Relaxed surfaces of Cu3NbO4 (I-42m)

Miller indices refer to the conventional cell with roughly a = 4.7 Å, c = 9.1 Å. A slab's termination, or an adsorbate's site, needn't be the most stable one. Unless it was free, the lattice is the bulk crystal's, which may come from another functional.

A (110) slab (12 Cu, 4 Nb and 16 O atoms), relaxed in r2SCAN with the first 12 atoms held:
32
Lattice="5.629 0 0 -1.787 5.3378 0 0 0 27.9334" pbc="T T F"
Nb 0 0 12.323
O 1.78 0.621 12.323
Cu 1.921 2.669 12.323
O 3.819 3.452 12.323
O 4.751 0.632 13.866
Cu 2.815 0 13.967
Cu -0.894 2.669 13.967
O 1.043 3.301 14.067
Cu 0 0 15.611
O 1.898 0.784 15.611
Nb 1.921 2.669 15.611
O 3.701 3.29 15.611
O 1.877 3.698 7.274
Cu 0.879 5.067 7.798
O 1.547 0.968 8.484
Nb 2.119 2.737 8.81
Cu -1.149 4.789 9.17
O 3.903 2.999 9.26
O 1.201 3.127 10.42
O 4.826 0.377 10.678
Cu 4.525 2.202 11.024
Cu 0.811 4.78 11.118
Cu 4.519 2.111 16.816
Cu 0.817 4.871 16.91
O 1.117 3.046 17.255
O 4.909 0.458 17.514
O 1.982 0.33 18.673
Cu 2.559 2.12 18.764
Nb 0.198 0.068 19.124
O 3.468 3.637 19.45
Cu 4.587 2.398 20.135
O -0.044 1.029 20.66

A (110) slab (12 Cu, 4 Nb and 16 O atoms), relaxed in r2SCAN with the first 12 atoms held:
32
Lattice="5.629 0 0 -1.787 5.3378 0 0 0 27.8332" pbc="T T F"
Nb 0 0 12.323
O 1.78 0.621 12.323
Cu 1.921 2.669 12.323
O 3.819 3.452 12.323
O 4.751 0.632 13.866
Cu 2.815 0 13.967
Cu -0.894 2.669 13.967
O 1.043 3.301 14.067
Cu 0 0 15.611
O 1.898 0.784 15.611
Nb 1.921 2.669 15.611
O 3.701 3.29 15.611
O 0.533 3.668 7.727
Cu 2.945 0.325 7.93
Cu 4.468 2.442 7.93
Cu 5.159 0.338 8.791
O 1.4 0.994 9.033
O 3.344 3.695 9.033
Nb 1.569 2.923 9.059
Cu 2.727 0.426 10.439
Cu 4.304 2.616 10.439
O 0.823 3.459 10.673
O 4.628 0.72 10.948
O 0.957 3.363 17.023
O 4.702 0.667 17.234
Cu -0.875 2.72 17.44
Cu 0.985 5.304 17.44
Nb 5.518 0.08 18.898
O 1.67 0.666 18.922
O 3.74 3.543 18.922
Cu 3.009 1.886 19.385
O 4.511 0.805 20.178

A (101) slab (18 Cu, 6 Nb and 24 O atoms), relaxed in r2SCAN with the first 18 atoms held:
48
Lattice="5.629 0 0 -1.787 8.4703 0 0 0 27.2136" pbc="T T F"
Cu 3.708 0.871 11.535
Cu 0 5.106 11.535
O 1.811 0.378 12.143
O 3.731 4.613 12.143
Cu 0.894 2.148 12.571
Cu 2.815 6.383 12.571
O 4.586 1.827 13.125
O 0.878 6.062 13.125
Nb 3.708 3.425 13.607
Nb 0 7.66 13.607
O 1.928 3.033 14.089
O 3.849 7.268 14.089
Cu 4.602 0.466 14.643
Cu 0.894 4.701 14.643
O 4.586 4.225 15.071
O 0.878 8.46 15.071
Cu 1.787 1.743 15.679
Cu 3.708 5.978 15.679
O 2.23 8.009 7.862
Cu 0.039 0.281 8.199
O 0.062 4.027 8.261
O 2.853 5.165 8.688
Cu 3.362 1.144 8.817
O 1.377 1.365 8.768
Cu -0.958 5.573 8.962
Nb 2.245 6.817 9.332
Nb 0.223 2.751 9.486
O 0.463 6.521 9.867
O 4.054 2.386 10.093
Cu 3.017 4.205 10.359
Cu -0.959 7.558 10.565
O 1.113 3.472 11.001
O 2.841 7.654 10.986
O -0.122 1.255 16.218
O 1.808 5.576 16.186
Cu 1.263 7.454 16.838
Cu -0.52 2.99 16.911
O 2.967 2.906 17.143
O -0.766 7.061 17.064
Nb 0.051 0.098 17.744
Nb 1.835 4.382 17.655
O 0.042 4.279 18.16
Cu 2.329 1.577 18.251
Cu 4.303 5.711 18.296
O 3.833 0.031 18.388
Cu 2.216 6.807 19.078
O 1.03 0.642 19.167
O 2.703 5.047 19.232

A (112) slab (12 Cu, 4 Nb and 16 O atoms), relaxed in r2SCAN with the first 12 atoms held:
32
Lattice="5.629 0 0 0 6.5767 0 0 0 25.3044" pbc="T T F"
Cu 1.787 0 11.944
Cu 4.602 1.644 11.944
Nb 1.787 3.288 11.944
Cu 4.602 4.933 11.944
O 2.665 1.744 12.577
O 0.007 3.288 12.565
O 2.665 4.832 12.577
O 5.519 0 12.728
Nb 5.495 0 14.613
Cu 2.681 1.644 14.613
Cu 5.495 3.288 14.613
Cu 2.681 4.933 14.613
O 3.155 0 7.396
Nb 3.263 0 9.105
Cu 4.164 3.288 9.717
O 4.314 1.461 9.785
Cu 0.604 1.834 9.766
Cu 0.604 4.743 9.766
O 4.314 5.116 9.785
O 1.496 0 9.854
O 1.877 3.288 10.043
O 3.704 0 15.067
O 0.769 1.554 15.246
O 0.769 5.023 15.246
O 3.485 3.288 15.475
Cu 0.157 1.863 17.039
Cu 0.157 4.714 17.039
Nb 3.256 3.288 17.345
O 1.464 3.288 17.729
Cu 4.2 0 17.98
O 4.153 1.8 18.079
O 4.153 4.776 18.079

A (213) slab (18 Cu, 6 Nb and 24 O atoms), relaxed in r2SCAN with the first 20 atoms held:
48
Lattice="5.629 0 0 1.921 10.2197 0 0 0 26.2012" pbc="T T F"
O 4.586 3.996 11.135
Cu 6.523 7.239 11.357
O 1.928 5.489 11.527
Cu 3.708 8.826 11.786
O 4.586 6.977 11.941
Cu 4.602 0.193 12.216
O 1.811 8.621 12.543
Nb 1.787 1.78 12.645
O 2.665 0.125 12.852
Cu 4.602 3.367 13.074
O 5.636 1.618 13.244
Cu 1.787 4.954 13.504
O 2.665 3.106 13.659
Cu 4.602 6.542 13.933
O 5.519 4.75 14.26
Nb 1.787 8.129 14.363
O 2.665 6.473 14.57
Cu 4.602 9.716 14.792
O 5.636 7.967 14.962
Cu 5.495 1.083 15.221
O 3.088 0.322 7.422
O 6.458 8.041 8.235
Cu 5.233 6.842 8.767
Nb 5.415 9.621 8.807
O 3.658 6.039 9.132
Cu 2.379 8.228 9.205
O 3.773 9.333 9.792
O 4.581 0.454 9.995
Cu 0.777 1.027 10.129
Cu 4.272 2.234 10.514
O 2.125 2.251 10.767
Cu 0.795 3.624 10.836
Nb 3.686 5.667 10.937
O 2.691 9.483 15.314
O 3.419 1.014 15.93
Cu 2.426 2.89 15.923
Nb 5.419 4.288 16.107
O 0.552 2.594 16.269
Cu 2.274 5.689 16.321
O 3.631 4.27 16.513
Cu 2.182 9.37 17.191
O 6.25 5.515 17.282
Cu 6.219 7.299 17.582
Nb 3.351 0.502 17.76
O 6.111 9.037 18.048
O 1.6 0.233 18.314
Cu 5.811 1.327 18.579
O 4.088 1.868 18.725
